Relaxed surfaces of CaRu50Re9 (P-62m)

Miller indices refer to the conventional cell with roughly a = 4.7 Å, c = 43.0 Å. A slab's termination, or an adsorbate's site, needn't be the most stable one. Unless it was free, the lattice is the bulk crystal's, which may come from another functional.

A (0001) slab with Ca2Re9Ru48 beyond the crystal's formula (Ca3Re18Ru98), relaxed in r2SCAN:
119
Lattice="4.7136 0 0 -2.3568 4.0821 0 0 0 101.0151" pbc="T T F"
Ca 0 0 7.469
Ru 1.633 0 9.834
Ru -0.817 1.414 9.834
Ru 1.54 2.668 9.834
Re 0 0 11.88
Ru 2.357 1.361 11.898
Ru 0 2.721 11.898
Ru 1.578 0 14.032
Ru -0.789 1.367 14.032
Ru 1.568 2.715 14.032
Re 0 0 16.187
Ru 2.357 1.361 16.183
Ru 0 2.721 16.183
Ru 1.574 0 18.315
Ru -0.787 1.363 18.315
Ru 1.57 2.719 18.315
Re 0 0 20.452
Ru 2.357 1.361 20.45
Ru 0 2.721 20.45
Ru 1.575 0 22.593
Ru -0.788 1.364 22.593
Ru 1.569 2.718 22.593
Re 0 0 24.729
Ru 2.357 1.361 24.727
Ru 0 2.721 24.727
Ru 1.576 0 26.866
Ru -0.788 1.365 26.866
Ru 1.569 2.717 26.866
Re 0 0 29.006
Ru 2.357 1.361 29.003
Ru 0 2.721 29.003
Ru 1.576 0 31.142
Ru -0.788 1.365 31.142
Ru 1.569 2.717 31.142
Re 0 0 33.282
Ru 2.357 1.361 33.278
Ru 0 2.721 33.278
Ru 1.575 0 35.415
Ru -0.788 1.364 35.415
Ru 1.569 2.718 35.415
Re 0 0 37.56
Ru 2.357 1.361 37.553
Ru 0 2.721 37.553
Ru 1.575 0 39.692
Ru -0.787 1.364 39.692
Ru 1.569 2.718 39.692
Re 0 0 41.833
Ru 2.357 1.361 41.82
Ru 0 2.721 41.82
Ru 1.575 0 43.973
Ru -0.788 1.364 43.973
Ru 1.569 2.718 43.973
Re 0 0 46.14
Ru 2.357 1.361 46.087
Ru 0 2.721 46.087
Ru 1.646 0 48.195
Ru -0.823 1.425 48.195
Ru 1.534 2.657 48.195
Ca 0 0 50.508
Ru 2.357 1.361 50.508
Ru 0 2.721 50.508
Ru 1.646 0 52.82
Ru -0.823 1.425 52.82
Ru 1.534 2.657 52.82
Re 0 0 54.875
Ru 2.357 1.361 54.928
Ru 0 2.721 54.928
Ru 1.575 0 57.042
Ru -0.788 1.364 57.042
Ru 1.569 2.718 57.042
Re 0 0 59.182
Ru 2.357 1.361 59.195
Ru 0 2.721 59.195
Ru 1.575 0 61.323
Ru -0.787 1.364 61.323
Ru 1.569 2.718 61.323
Re 0 0 63.455
Ru 2.357 1.361 63.462
Ru 0 2.721 63.462
Ru 1.575 0 65.6
Ru -0.788 1.364 65.6
Ru 1.569 2.718 65.6
Re 0 0 67.733
Ru 2.357 1.361 67.737
Ru 0 2.721 67.737
Ru 1.576 0 69.873
Ru -0.788 1.365 69.873
Ru 1.569 2.717 69.873
Re 0 0 72.01
Ru 2.357 1.361 72.012
Ru 0 2.721 72.012
Ru 1.576 0 74.149
Ru -0.788 1.365 74.149
Ru 1.569 2.717 74.149
Re 0 0 76.286
Ru 2.357 1.361 76.288
Ru 0 2.721 76.288
Ru 1.575 0 78.422
Ru -0.788 1.364 78.422
Ru 1.569 2.718 78.422
Re 0 0 80.563
Ru 2.357 1.361 80.565
Ru 0 2.721 80.565
Ru 1.574 0 82.701
Ru -0.787 1.363 82.701
Ru 1.57 2.719 82.701
Re 0 0 84.829
Ru 2.357 1.361 84.832
Ru 0 2.721 84.832
Ru 1.578 0 86.984
Ru -0.789 1.367 86.984
Ru 1.568 2.715 86.984
Re 0 0 89.135
Ru 2.357 1.361 89.117
Ru 0 2.721 89.117
Ru 1.633 0 91.181
Ru -0.817 1.414 91.181
Ru 1.54 2.668 91.181
Ca 0 0 93.546
